Relaxed structures from a DFT study of C on O's site next to interstitial H in HfO2 (P21/c)

They can include metastable forms and reference structures, such as a clean host or a free molecule. Learned potentials proposed many of the starting structures, and made any amorphous part.

A periodic cell (CHHf48O95, charge +3), relaxed in HSE06:
145
Lattice="-4.2463 10.3485 -5.2284 4.2463 10.3485 5.2284 11.134 -5.1742 -5.2284" pbc="T T T"
Hf 7.827 7.558 -8.976
O 6.265 6.496 -8.017
O 6.72 3.917 -7.773
O 6.709 9.163 -7.741
H 4.781 5.084 -7.246
O 8.516 1.719 -7.055
O 8.538 6.887 -7.06
O 3.532 6.656 -6.947
Hf -0.036 8.008 -6.758
Hf 5.197 8.113 -6.83
Hf 7.382 5.386 -6.401
C 4.317 5.599 -6.421
Hf 7.393 0.197 -6.311
Hf 2.211 10.561 -6.317
Hf 7.383 10.61 -6.302
Hf 1.984 5.372 -6.216
O 9.066 -0.892 -6.002
O 9.009 4.291 -6.026
O -1.184 9.5 -6.043
O 3.932 9.452 -6.035
O 9.054 9.469 -6.006
O 5.346 6.248 -5.659
O 10.903 -3.855 -5.368
O 5.802 1.275 -5.354
O 10.887 1.331 -5.334
O 0.571 6.535 -5.313
O 10.846 6.502 -5.333
O 5.777 11.645 -5.34
O 0.65 11.685 -5.345
O 10.902 11.676 -5.347
O 5.974 3.813 -5.189
O 6.237 8.874 -5.125
O 1.123 9.025 -5.11
O 7.854 6.051 -4.492
O 8.098 0.897 -4.43
O -2.161 11.225 -4.447
O 2.97 11.216 -4.435
O 8.086 11.221 -4.379
O 2.84 5.982 -4.348
Hf 9.818 -0.177 -4.153
Hf 9.839 10.138 -4.167
Hf 9.828 15.323 -4.194
Hf 9.745 4.974 -4.136
Hf -0.444 10.148 -4.144
Hf 4.669 10.128 -4.142
Hf 4.608 4.98 -4.016
Hf 6.868 2.369 -3.709
Hf 12.021 2.387 -3.705
Hf 12.008 7.533 -3.699
Hf 1.749 7.574 -3.658
Hf 1.774 12.722 -3.706
Hf 6.9 12.742 -3.679
Hf 12.069 12.739 -3.737
Hf 6.977 7.639 -3.563
O 3.483 3.427 -3.481
O 8.586 -1.698 -3.38
O 8.545 3.508 -3.41
O -1.62 8.64 -3.423
O 3.491 8.629 -3.412
O 8.666 8.646 -3.383
O -1.617 13.829 -3.413
O 3.508 13.787 -3.413
O 8.624 13.824 -3.372
O 5.347 6.454 -2.77
O 5.318 1.25 -2.735
O 10.45 1.291 -2.727
O 0.181 6.429 -2.702
O 10.408 6.439 -2.727
O 0.2 11.608 -2.727
O 5.357 11.603 -2.717
O 10.462 11.618 -2.73
O 5.385 16.797 -2.675
O 5.84 -1.28 -2.497
O 0.664 3.907 -2.498
O 5.78 3.926 -2.496
O 10.889 3.935 -2.504
O 0.668 9.092 -2.481
O 5.81 9.114 -2.491
O 10.953 9.111 -2.502
O 0.698 14.27 -2.507
O 5.804 14.282 -2.46
O 2.505 1.729 -1.814
O 7.629 1.709 -1.838
O 12.774 1.723 -1.81
O 2.507 6.904 -1.791
O 7.666 6.907 -1.756
O 12.742 6.875 -1.808
O 2.504 12.052 -1.816
O 2.514 17.249 -1.813
O 7.618 12.204 -1.697
Hf 9.466 13.003 -1.611
Hf -0.899 2.781 -1.527
Hf 4.228 2.786 -1.519
Hf 9.346 2.79 -1.53
Hf -0.895 7.967 -1.521
Hf 4.215 7.994 -1.515
Hf 9.406 7.989 -1.498
Hf 4.204 13.118 -1.528
Hf -0.876 13.16 -1.536
Hf 1.336 0.21 -1.11
Hf 1.334 5.384 -1.085
Hf 6.471 5.376 -1.062
Hf 11.581 5.37 -1.084
Hf 1.31 10.568 -1.073
Hf 6.462 10.577 -1.059
Hf 1.35 15.732 -1.103
O 3.066 4.312 -0.829
O 8.181 4.297 -0.779
O 13.296 4.286 -0.789
O 3.029 9.475 -0.793
O 8.206 9.515 -0.822
O 3.08 14.659 -0.796
O 4.904 6.514 -0.13
O 10.022 6.497 -0.088
O 4.883 11.686 -0.103
O 0.24 3.843 0.109
O 5.371 3.845 0.109
O 10.488 3.825 0.135
O 0.175 9.032 0.132
O 5.364 9.031 0.101
O 10.511 8.986 0.113
O 0.251 14.183 0.101
O 5.364 14.191 0.129
O 0.255 19.363 0.079
O 7.204 6.03 0.825
O 2.069 6.053 0.8
O 12.341 6.06 0.821
O 2.057 11.228 0.796
O 7.184 11.188 0.834
O 2.063 16.378 0.808
Hf 8.913 4.948 1.101
Hf 3.798 4.976 1.077
Hf 3.778 10.133 1.083
Hf 8.913 10.134 1.086
Hf 3.75 15.295 1.135
Hf 6.02 7.553 1.518
Hf 11.12 7.551 1.476
Hf 5.995 12.697 1.541
O 2.595 8.649 1.824
O 7.762 8.615 1.796
O 2.588 13.799 1.828
O 4.45 6.436 2.491
O 4.432 11.595 2.5
O 4.932 9.09 2.706
Hf 3.373 7.975 3.685

A periodic cell (CHHf48O95, charge +1), relaxed in HSE06:
145
Lattice="-4.2463 10.3485 -5.2284 4.2463 10.3485 5.2284 11.134 -5.1742 -5.2284" pbc="T T T"
Hf 7.729 7.595 -8.991
O 6.309 6.406 -7.954
O 6.637 3.857 -7.766
O 6.719 9.075 -7.713
O 8.522 1.697 -7.056
O 3.433 6.859 -7.056
Hf 5.066 2.759 -6.766
Hf -0.012 7.99 -6.749
Hf 5.12 7.977 -6.738
Hf 7.332 0.207 -6.32
Hf 7.217 5.243 -6.343
Hf 2.217 5.39 -6.319
Hf 2.207 10.566 -6.314
Hf 7.365 10.602 -6.321
O 9.165 9.647 -6.088
O 9.053 -0.876 -6.018
O 3.928 4.28 -6.013
O 9.036 4.288 -6.045
C 8.411 7.033 -6.035
O -1.203 9.479 -5.997
O 3.914 9.456 -6.026
H 7.744 7.881 -5.928
O 10.892 -3.83 -5.35
O 5.763 1.326 -5.342
O 10.903 1.325 -5.35
O 0.649 6.509 -5.349
O 5.745 6.474 -5.299
O 10.985 6.486 -5.323
O 0.63 11.677 -5.327
O 5.759 11.706 -5.349
O 10.921 11.703 -5.333
O 6.228 3.837 -5.088
O 1.117 9.025 -5.109
O 6.211 9.061 -5.112
O 8.284 6.293 -4.727
O 8.091 0.9 -4.437
O 2.949 6.056 -4.429
O 2.954 11.243 -4.445
O 8.071 11.24 -4.432
O -2.207 11.22 -4.338
Hf 9.866 4.934 -4.175
Hf 9.791 10.159 -4.152
Hf 9.784 15.291 -4.161
Hf 9.784 -0.196 -4.141
Hf 4.643 4.961 -4.118
Hf -0.458 10.148 -4.119
Hf 4.651 10.149 -4.142
Hf 6.89 2.368 -3.687
Hf 12.043 2.368 -3.7
Hf 12.053 7.536 -3.692
Hf 1.769 7.556 -3.703
Hf 6.869 7.597 -3.711
Hf 1.775 12.737 -3.697
Hf 6.87 12.725 -3.713
Hf 12.031 12.709 -3.71
O 8.642 -1.714 -3.397
O 3.465 3.473 -3.378
O 8.565 3.568 -3.41
O -1.639 8.633 -3.413
O 3.487 8.645 -3.399
O 8.59 8.679 -3.422
O 3.49 13.829 -3.404
O 8.582 13.817 -3.416
O -1.669 13.719 -3.299
O 5.326 1.254 -2.721
O 10.453 1.258 -2.735
O 0.208 6.438 -2.733
O 5.327 6.437 -2.717
O 10.463 6.415 -2.748
O 0.194 11.627 -2.698
O 5.317 11.594 -2.727
O 10.448 11.591 -2.728
O 5.344 16.786 -2.731
O 5.811 -1.259 -2.498
O 0.681 3.925 -2.491
O 5.788 3.917 -2.488
O 10.93 3.914 -2.52
O 0.678 9.101 -2.499
O 5.82 9.069 -2.507
O 10.926 9.075 -2.5
O 0.725 14.31 -2.524
O 5.806 14.266 -2.5
O 7.7 6.784 -1.954
O 2.514 1.697 -1.796
O 7.657 1.704 -1.836
O 12.745 1.775 -1.805
O 2.523 6.871 -1.807
O 12.774 6.884 -1.818
O 7.631 12.03 -1.835
O 2.529 12.06 -1.823
O 2.532 17.228 -1.829
Hf 9.361 7.967 -1.553
Hf -0.9 2.806 -1.541
Hf 4.223 2.795 -1.51
Hf 9.354 2.821 -1.533
Hf -0.902 7.965 -1.544
Hf 4.234 7.959 -1.518
Hf 4.24 13.155 -1.522
Hf -0.802 13.168 -1.426
Hf 1.33 0.208 -1.07
Hf 1.338 5.391 -1.086
Hf 6.455 5.383 -1.089
Hf 11.583 5.392 -1.093
Hf 6.454 10.548 -1.081
Hf 1.374 10.561 -1.094
Hf 1.351 15.756 -1.089
O 8.153 4.274 -0.773
O 13.307 4.309 -0.805
O 8.156 9.422 -0.785
O 3.067 9.462 -0.796
O 3.056 14.644 -0.793
O 3.016 4.252 -0.734
O 4.874 6.479 -0.099
O 10.021 6.513 -0.127
O 4.896 11.671 -0.113
O 0.228 3.839 0.114
O 5.354 3.841 0.117
O 10.487 3.863 0.102
O 0.237 9.011 0.11
O 5.375 9.002 0.11
O 10.496 9.021 0.116
O 0.263 14.191 0.127
O 5.373 14.187 0.117
O 0.235 19.376 0.112
O 2.06 6.01 0.836
O 7.231 6.099 0.754
O 12.342 6.065 0.787
O 2.115 11.22 0.805
O 7.216 11.235 0.786
O 2.095 16.403 0.793
Hf 3.777 4.927 1.126
Hf 8.918 4.969 1.084
Hf 3.811 10.132 1.093
Hf 8.917 10.122 1.088
Hf 3.806 15.311 1.084
Hf 6.018 7.544 1.529
Hf 11.154 7.549 1.525
Hf 6.018 12.713 1.535
O 2.624 8.628 1.803
O 7.723 8.659 1.841
O 2.618 13.819 1.818
O 4.44 6.444 2.505
O 4.452 11.606 2.505
O 4.934 9.101 2.735
Hf 3.363 7.98 3.697

A periodic cell (CHHf48O95, charge -1), relaxed in HSE06:
145
Lattice="-4.2463 10.3485 -5.2284 4.2463 10.3485 5.2284 11.134 -5.1742 -5.2284" pbc="T T T"
Hf 7.773 7.548 -8.925
H 7.691 4.453 -8.151
O 6.174 6.537 -7.971
C 6.777 3.961 -7.771
O 6.687 9.126 -7.733
O 8.576 1.633 -7.087
O 3.391 6.899 -7.035
O 8.52 6.889 -7.039
Hf 5.19 2.869 -6.801
Hf -0.01 7.975 -6.759
Hf 5.117 7.989 -6.761
Hf 7.342 0.218 -6.323
Hf 2.226 5.386 -6.313
Hf 7.309 5.427 -6.252
Hf 2.212 10.567 -6.313
Hf 7.341 10.575 -6.317
O 9.046 -0.905 -6.008
O 3.927 4.302 -6.007
O 9.072 4.308 -6.004
O -1.181 9.485 -6.044
O 3.924 9.485 -6.019
O 9.049 9.463 -6.028
O 10.908 -3.843 -5.352
O 5.789 1.351 -5.35
O 10.887 11.662 -5.357
O 10.897 1.334 -5.348
O 0.64 6.504 -5.347
O 5.745 6.533 -5.31
O 10.895 6.504 -5.335
O 0.64 11.68 -5.338
O 5.767 11.68 -5.345
O 1.122 9.016 -5.113
O 6.248 9.027 -5.114
O 6.228 3.872 -5.044
O 8.097 0.9 -4.445
O 2.944 6.053 -4.423
O 8.088 6.059 -4.362
O -2.18 11.204 -4.42
O 2.952 11.226 -4.426
O 8.093 11.232 -4.441
Hf 9.797 -0.208 -4.142
Hf 4.658 4.957 -4.122
Hf 9.802 4.955 -4.132
Hf -0.457 10.122 -4.144
Hf 4.673 10.138 -4.144
Hf 9.797 10.118 -4.145
Hf 9.813 15.311 -4.15
Hf 6.895 2.378 -3.702
Hf 12.025 2.376 -3.705
Hf 1.769 7.547 -3.698
Hf 12.029 7.541 -3.696
Hf 6.89 7.558 -3.681
Hf 1.769 12.718 -3.695
Hf 6.913 12.722 -3.69
Hf 11.992 12.688 -3.73
O -1.607 8.592 -3.451
O 8.591 -1.67 -3.394
O 3.477 3.47 -3.393
O 8.613 3.466 -3.402
O 3.491 8.639 -3.411
O 8.61 8.642 -3.401
O -1.637 13.812 -3.41
O 3.487 13.805 -3.418
O 8.559 13.858 -3.412
O 5.325 1.264 -2.73
O 10.449 1.273 -2.732
O 0.218 6.419 -2.732
O 5.324 6.433 -2.712
O 10.459 6.429 -2.718
O 0.195 11.597 -2.726
O 5.323 11.607 -2.73
O 10.451 11.553 -2.74
O 5.328 16.783 -2.73
O 5.799 -1.245 -2.497
O 0.68 3.911 -2.493
O 5.793 3.919 -2.471
O 10.932 3.918 -2.497
O 0.675 9.089 -2.496
O 5.807 9.103 -2.503
O 10.94 9.069 -2.496
O 0.675 14.26 -2.496
O 5.793 14.271 -2.496
O 2.516 1.712 -1.812
O 7.64 1.711 -1.813
O 12.776 1.704 -1.829
O 2.522 6.887 -1.811
O 7.628 6.906 -1.786
O 12.783 6.867 -1.821
O 2.513 12.055 -1.816
O 7.661 12.057 -1.833
O 2.515 17.242 -1.817
Hf -0.893 2.8 -1.524
Hf 4.229 2.803 -1.516
Hf 9.358 2.805 -1.524
Hf -0.919 7.976 -1.537
Hf 4.237 7.981 -1.527
Hf 9.363 7.975 -1.519
Hf -0.9 13.145 -1.525
Hf 4.236 13.144 -1.532
Hf 1.332 0.202 -1.098
Hf 1.331 5.393 -1.088
Hf 6.456 5.391 -1.077
Hf 11.588 5.387 -1.076
Hf 1.325 10.558 -1.083
Hf 6.483 10.585 -1.098
Hf 1.343 15.73 -1.09
O 3.047 4.3 -0.791
O 8.17 4.301 -0.797
O 13.285 4.274 -0.802
O 3.048 9.474 -0.804
O 8.185 9.481 -0.799
O 3.058 14.636 -0.814
O 4.885 6.507 -0.109
O 10.001 6.507 -0.112
O 4.894 11.678 -0.118
O 0.258 19.347 0.018
O 0.237 3.847 0.117
O 5.358 3.844 0.128
O 10.479 3.845 0.113
O 0.251 9.018 0.12
O 5.369 9.015 0.098
O 10.49 9.02 0.117
O 0.236 14.182 0.113
O 5.367 14.186 0.116
O 7.197 6.04 0.811
O 2.076 6.053 0.796
O 12.314 6.069 0.799
O 2.082 11.225 0.793
O 7.207 11.231 0.797
O 2.086 16.349 0.775
Hf 3.79 4.96 1.092
Hf 8.92 4.958 1.09
Hf 3.801 10.134 1.072
Hf 8.926 10.145 1.081
Hf 3.796 15.304 1.083
Hf 6.023 7.552 1.519
Hf 11.146 7.552 1.532
Hf 6.019 12.721 1.531
O 2.612 8.641 1.807
O 7.744 8.637 1.804
O 2.616 13.802 1.817
O 4.453 6.429 2.494
O 4.451 11.6 2.494
O 4.935 9.096 2.688
Hf 3.36 7.979 3.683

A periodic cell (CHHf48O95, charge +3), relaxed in DD-r2SCAN (22% exact exchange):
145
Lattice="-4.2408 10.328 -5.2028 4.2408 10.328 5.2028 11.0645 -5.164 -5.2028" pbc="T T T"
Hf 7.762 7.544 -8.934
O 6.207 6.48 -7.977
O 6.667 3.911 -7.741
O 6.662 9.142 -7.711
H 4.738 5.086 -7.217
O 8.438 1.735 -7.003
O 8.46 6.893 -7.008
O 3.488 6.649 -6.911
Hf 5.157 8.09 -6.801
Hf -0.054 7.986 -6.725
Hf 7.324 5.37 -6.369
C 4.273 5.587 -6.392
Hf 7.334 0.193 -6.282
Hf 2.181 10.533 -6.286
Hf 7.326 10.582 -6.273
Hf 1.952 5.355 -6.187
O 9.019 -0.87 -5.996
O 8.963 4.301 -6.016
O 3.907 9.444 -6.02
O -1.177 9.503 -6.037
O 9.007 9.468 -5.995
O 5.3 6.236 -5.626
O 10.83 -3.847 -5.341
O 5.75 1.277 -5.322
O 10.814 1.33 -5.305
O 0.548 6.521 -5.282
O 10.772 6.49 -5.303
O 5.727 11.622 -5.31
O 0.626 11.66 -5.314
O 10.826 11.653 -5.317
O 5.943 3.81 -5.169
O 6.202 8.854 -5.108
O 1.109 9 -5.09
O 7.795 6.019 -4.454
O 8.032 0.875 -4.394
O -2.179 11.177 -4.407
O 2.93 11.171 -4.395
O 2.804 5.951 -4.312
O 8.019 11.175 -4.339
Hf 9.771 15.293 -4.176
Hf 9.76 -0.176 -4.135
Hf 9.687 4.965 -4.117
Hf -0.452 10.128 -4.124
Hf 4.636 10.108 -4.121
Hf 9.78 10.119 -4.145
Hf 4.576 4.968 -3.992
Hf 6.822 2.365 -3.692
Hf 11.95 2.382 -3.688
Hf 11.937 7.519 -3.683
Hf 1.753 12.698 -3.689
Hf 6.853 12.717 -3.662
Hf 11.996 12.713 -3.72
Hf 1.729 7.559 -3.642
Hf 6.932 7.622 -3.551
O 3.472 3.397 -3.482
O 8.547 -1.712 -3.381
O 8.507 3.48 -3.411
O -1.607 8.597 -3.429
O 3.479 8.588 -3.413
O 8.63 8.602 -3.387
O 3.497 13.735 -3.416
O -1.601 13.776 -3.419
O 8.582 13.78 -3.372
O 5.308 6.438 -2.752
O 5.278 1.242 -2.716
O 10.384 1.282 -2.71
O 0.166 6.411 -2.685
O 10.344 6.42 -2.708
O 0.185 11.58 -2.71
O 5.317 11.577 -2.7
O 10.395 11.59 -2.713
O 5.342 16.76 -2.659
O 5.813 -1.28 -2.489
O 0.66 3.899 -2.492
O 5.751 3.917 -2.489
O 10.836 3.924 -2.498
O 0.663 9.074 -2.475
O 5.781 9.098 -2.486
O 10.899 9.092 -2.496
O 0.693 14.242 -2.501
O 5.775 14.255 -2.455
O 2.472 1.746 -1.786
O 7.574 1.72 -1.812
O 12.691 1.736 -1.785
O 2.475 6.909 -1.765
O 12.66 6.88 -1.783
O 2.47 12.049 -1.787
O 2.479 17.236 -1.785
O 7.609 6.912 -1.73
O 7.562 12.199 -1.67
Hf 9.41 12.978 -1.6
Hf -0.898 2.77 -1.521
Hf 4.205 2.774 -1.51
Hf 9.298 2.779 -1.522
Hf -0.894 7.946 -1.514
Hf 4.192 7.973 -1.509
Hf 9.357 7.968 -1.491
Hf -0.876 13.128 -1.529
Hf 4.18 13.086 -1.52
Hf 1.326 0.204 -1.107
Hf 1.324 5.368 -1.082
Hf 6.436 5.361 -1.058
Hf 11.52 5.354 -1.081
Hf 1.298 10.54 -1.069
Hf 6.427 10.552 -1.056
Hf 1.338 15.696 -1.099
O 3.066 4.325 -0.848
O 8.154 4.307 -0.794
O 13.243 4.294 -0.806
O 3.028 9.476 -0.81
O 8.179 9.516 -0.839
O 3.08 14.653 -0.814
O 4.875 6.501 -0.126
O 9.966 6.484 -0.084
O 4.853 11.661 -0.1
O 0.245 3.831 0.102
O 5.351 3.832 0.103
O 10.444 3.813 0.128
O 0.181 9.011 0.125
O 5.346 9.009 0.094
O 10.467 8.967 0.107
O 0.256 14.151 0.094
O 5.339 14.155 0.125
O 0.26 19.321 0.073
O 2.047 6.017 0.813
O 7.155 5.994 0.839
O 12.273 6.028 0.829
O 7.138 11.141 0.848
O 2.034 11.18 0.81
O 2.037 16.32 0.823
Hf 8.874 4.94 1.096
Hf 3.785 4.967 1.07
Hf 3.765 10.114 1.077
Hf 8.875 10.115 1.081
Hf 3.735 15.265 1.13
Hf 5.995 7.539 1.508
Hf 11.07 7.535 1.469
Hf 5.969 12.673 1.532
O 2.604 8.607 1.793
O 7.748 8.573 1.766
O 2.597 13.745 1.797
O 4.431 6.418 2.481
O 4.413 11.567 2.49
O 4.922 9.072 2.686
Hf 3.369 7.953 3.665

A periodic cell (CHHf48O95, charge +1), relaxed in DD-r2SCAN (22% exact exchange):
145
Lattice="-4.2408 10.328 -5.2028 4.2408 10.328 5.2028 11.0645 -5.164 -5.2028" pbc="T T T"
Hf 7.664 7.581 -8.947
O 6.244 6.395 -7.91
O 6.588 3.852 -7.732
O 6.67 9.058 -7.677
O 8.445 1.714 -7.003
O 3.38 6.865 -7.004
Hf 5.024 2.751 -6.731
Hf -0.03 7.97 -6.714
Hf 5.075 7.957 -6.704
Hf 7.276 0.204 -6.289
Hf 7.165 5.234 -6.315
Hf 2.185 5.375 -6.287
Hf 2.176 10.541 -6.283
Hf 7.308 10.576 -6.289
O 9.11 9.636 -6.071
O 9.005 -0.854 -6.006
O 3.905 4.291 -6
O 8.987 4.297 -6.033
C 8.348 7.025 -6.004
O -1.202 9.48 -5.982
O 3.889 9.456 -6.012
H 7.688 7.87 -5.885
O 10.816 -3.822 -5.318
O 5.712 1.325 -5.31
O 10.827 1.325 -5.317
O 0.623 6.498 -5.316
O 5.696 6.463 -5.27
O 10.914 6.475 -5.293
O 0.605 11.656 -5.296
O 5.708 11.684 -5.317
O 10.845 11.681 -5.302
O 6.189 3.828 -5.067
O 1.103 9.005 -5.088
O 6.169 9.043 -5.088
O 8.223 6.272 -4.697
O 8.025 0.881 -4.398
O 2.907 6.024 -4.388
O 2.912 11.201 -4.405
O 8.006 11.199 -4.395
O -2.222 11.179 -4.299
Hf 9.808 4.929 -4.155
Hf 9.726 -0.193 -4.119
Hf 4.609 4.953 -4.096
Hf -0.467 10.131 -4.098
Hf 4.617 10.131 -4.119
Hf 9.733 10.14 -4.13
Hf 9.726 15.264 -4.139
Hf 6.842 2.367 -3.669
Hf 11.971 2.366 -3.682
Hf 1.748 7.544 -3.684
Hf 11.982 7.524 -3.674
Hf 6.824 7.584 -3.694
Hf 1.755 12.714 -3.679
Hf 6.825 12.702 -3.695
Hf 11.96 12.687 -3.691
O 8.603 -1.73 -3.397
O 3.452 3.445 -3.378
O 8.521 3.55 -3.406
O -1.626 8.595 -3.414
O 3.473 8.607 -3.399
O 8.549 8.649 -3.415
O 3.476 13.783 -3.402
O 8.544 13.77 -3.416
O -1.661 13.679 -3.295
O 5.284 1.249 -2.702
O 10.386 1.254 -2.716
O 0.192 6.423 -2.713
O 5.288 6.422 -2.699
O 10.397 6.401 -2.73
O 0.181 11.601 -2.681
O 5.276 11.57 -2.707
O 10.382 11.566 -2.709
O 5.301 16.752 -2.712
O 5.781 -1.254 -2.49
O 0.676 3.919 -2.483
O 5.757 3.911 -2.479
O 10.875 3.909 -2.512
O 0.673 9.084 -2.49
O 5.788 9.054 -2.496
O 10.872 9.06 -2.493
O 5.777 14.24 -2.492
O 0.718 14.282 -2.514
O 7.647 6.783 -1.93
O 2.481 1.713 -1.769
O 7.601 1.718 -1.811
O 12.663 1.79 -1.778
O 2.49 6.877 -1.779
O 12.691 6.892 -1.79
O 7.575 12.024 -1.808
O 2.496 12.057 -1.793
O 2.499 17.214 -1.798
Hf -0.899 2.797 -1.531
Hf 4.199 2.786 -1.501
Hf 9.305 2.812 -1.524
Hf -0.9 7.946 -1.535
Hf 4.21 7.94 -1.509
Hf 9.313 7.949 -1.544
Hf 4.216 13.126 -1.512
Hf -0.799 13.138 -1.421
Hf 1.318 0.204 -1.064
Hf 1.326 5.377 -1.079
Hf 6.417 5.368 -1.081
Hf 11.522 5.378 -1.088
Hf 1.363 10.536 -1.088
Hf 6.417 10.524 -1.075
Hf 1.339 15.72 -1.081
O 8.122 4.28 -0.781
O 13.254 4.321 -0.819
O 8.124 9.419 -0.793
O 3.066 9.465 -0.809
O 3.053 14.636 -0.805
O 3.012 4.263 -0.746
O 4.842 6.468 -0.093
O 9.964 6.501 -0.121
O 4.864 11.65 -0.105
O 0.233 3.829 0.109
O 5.333 3.831 0.114
O 10.443 3.852 0.098
O 0.242 8.991 0.105
O 5.355 8.98 0.108
O 10.451 9.001 0.111
O 0.267 14.161 0.123
O 5.353 14.156 0.113
O 0.24 19.335 0.108
O 12.269 6.033 0.801
O 7.185 6.069 0.769
O 2.092 11.174 0.823
O 7.169 11.194 0.801
O 2.071 16.347 0.81
O 2.036 5.978 0.851
Hf 3.762 4.921 1.123
Hf 8.88 4.961 1.081
Hf 3.797 10.114 1.09
Hf 8.878 10.104 1.085
Hf 3.792 15.284 1.08
Hf 5.99 7.532 1.524
Hf 11.101 7.537 1.518
Hf 5.99 12.69 1.529
O 2.631 8.588 1.777
O 7.703 8.623 1.819
O 2.626 13.769 1.792
O 4.419 6.428 2.5
O 4.431 11.58 2.5
O 4.922 9.084 2.719
Hf 3.357 7.96 3.682

A periodic cell (CHHf48O95, charge -1), relaxed in DD-r2SCAN (22% exact exchange):
145
Lattice="-4.2408 10.328 -5.2028 4.2408 10.328 5.2028 11.0645 -5.164 -5.2028" pbc="T T T"
Hf 7.708 7.536 -8.882
H 7.625 4.455 -8.125
O 6.116 6.522 -7.928
C 6.725 3.956 -7.736
O 6.639 9.108 -7.7
O 8.504 1.645 -7.037
O 3.34 6.903 -6.983
O 8.447 6.893 -6.988
Hf 5.144 2.859 -6.768
Hf -0.028 7.955 -6.726
Hf 5.073 7.969 -6.726
Hf 7.286 0.214 -6.294
Hf 2.194 5.371 -6.282
Hf 2.181 10.541 -6.283
Hf 7.286 10.549 -6.287
Hf 7.255 5.411 -6.222
O 8.998 -0.886 -5.996
O 3.9 4.308 -5.992
O 9.023 4.316 -5.989
O -1.178 9.487 -6.033
O 3.902 9.486 -6.007
O 9.002 9.463 -6.017
O 10.835 -3.835 -5.321
O 5.739 1.349 -5.32
O 10.822 1.333 -5.317
O 0.615 6.493 -5.315
O 5.695 6.519 -5.28
O 10.82 6.491 -5.304
O 10.812 11.64 -5.327
O 0.616 11.658 -5.307
O 5.717 11.657 -5.314
O 1.108 8.995 -5.093
O 6.209 9.005 -5.094
O 6.187 3.86 -5.024
O 8.03 0.878 -4.406
O 2.902 6.019 -4.383
O -2.194 11.163 -4.382
O 2.91 11.181 -4.385
O 8.026 11.188 -4.401
O 8.021 6.025 -4.322
Hf 9.739 -0.206 -4.121
Hf 4.625 4.949 -4.101
Hf 9.744 4.947 -4.111
Hf -0.464 10.105 -4.123
Hf 4.639 10.12 -4.123
Hf 9.739 10.101 -4.124
Hf 9.753 15.284 -4.129
Hf 6.848 2.376 -3.683
Hf 11.955 2.373 -3.687
Hf 1.749 7.535 -3.68
Hf 6.844 7.545 -3.664
Hf 11.959 7.528 -3.679
Hf 1.748 12.695 -3.677
Hf 6.865 12.698 -3.673
Hf 11.926 12.666 -3.715
O -1.594 8.555 -3.452
O 8.552 -1.687 -3.394
O 3.464 3.442 -3.393
O 8.575 3.438 -3.402
O 3.479 8.6 -3.413
O 8.573 8.603 -3.402
O -1.624 13.764 -3.412
O 3.475 13.755 -3.42
O 8.519 13.81 -3.414
O 5.284 1.258 -2.711
O 10.384 1.267 -2.713
O 0.203 6.404 -2.713
O 5.285 6.417 -2.694
O 10.394 6.413 -2.7
O 10.387 11.53 -2.722
O 0.181 11.571 -2.708
O 5.282 11.58 -2.711
O 5.288 16.747 -2.711
O 5.77 -1.241 -2.49
O 0.675 3.905 -2.486
O 5.764 3.912 -2.463
O 10.878 3.911 -2.49
O 0.672 9.073 -2.489
O 5.778 9.086 -2.496
O 10.886 9.053 -2.49
O 0.672 14.233 -2.49
O 5.764 14.244 -2.489
O 2.484 1.729 -1.785
O 7.583 1.728 -1.785
O 12.695 1.719 -1.802
O 2.49 6.893 -1.784
O 7.571 6.912 -1.759
O 12.701 6.873 -1.795
O 2.481 12.052 -1.788
O 7.605 12.051 -1.807
O 2.483 17.228 -1.789
Hf -0.891 2.79 -1.517
Hf 4.205 2.793 -1.508
Hf 9.309 2.795 -1.516
Hf -0.916 7.956 -1.529
Hf 4.214 7.961 -1.519
Hf 9.314 7.955 -1.512
Hf -0.898 13.114 -1.518
Hf 4.212 13.114 -1.524
Hf 1.322 0.198 -1.094
Hf 1.32 5.378 -1.083
Hf 6.421 5.376 -1.073
Hf 11.527 5.373 -1.071
Hf 1.315 10.533 -1.078
Hf 6.446 10.56 -1.093
Hf 1.332 15.694 -1.086
O 3.044 4.311 -0.806
O 8.143 4.313 -0.811
O 13.233 4.285 -0.817
O 3.047 9.476 -0.82
O 8.158 9.481 -0.813
O 3.057 14.629 -0.83
O 4.855 6.496 -0.104
O 9.946 6.495 -0.106
O 4.864 11.657 -0.113
O 0.263 19.305 0.014
O 0.243 3.836 0.111
O 5.339 3.833 0.122
O 10.434 3.834 0.108
O 0.257 8.997 0.114
O 5.35 8.995 0.093
O 10.446 8.999 0.111
O 0.242 14.15 0.107
O 5.347 14.155 0.111
O 2.054 6.02 0.811
O 7.15 6.006 0.826
O 12.242 6.037 0.813
O 2.06 11.181 0.807
O 7.16 11.187 0.812
O 2.062 16.292 0.79
Hf 3.776 4.952 1.087
Hf 8.881 4.95 1.086
Hf 3.787 10.116 1.068
Hf 8.888 10.127 1.075
Hf 3.783 15.276 1.078
Hf 5.997 7.54 1.511
Hf 11.095 7.539 1.524
Hf 5.993 12.698 1.523
O 2.619 8.602 1.778
O 7.727 8.599 1.777
O 2.623 13.753 1.789
O 4.433 6.414 2.487
O 4.431 11.574 2.486
O 4.925 9.079 2.67
Hf 3.356 7.958 3.665
